Relaxed crystal structures

InTaO4 (Pbcn), relaxed in r2SCAN:
{"group": "Pbcn", "cell": {"a": 4.559, "b": 12.374, "c": 5.072}, "sites": [["In", "4c", 0, 0.0704, 0.25], ["Ta", "4c", 0, 0.3246, 0.25], ["O", "8d", 0.2377, 0.1995, 0.0624], ["O", "8d", 0.2562, 0.0665, 0.597]]}

ScTaO4 (Pbcn), relaxed in r2SCAN:
{"group": "Pbcn", "cell": {"a": 4.525, "b": 12.159, "c": 5.018}, "sites": [["Sc", "4c", 0, 0.0706, 0.25], ["Ta", "4c", 0, 0.3268, 0.25], ["O", "8d", 0.2323, 0.1961, 0.0659], ["O", "8d", 0.2507, 0.0647, 0.5938]]}
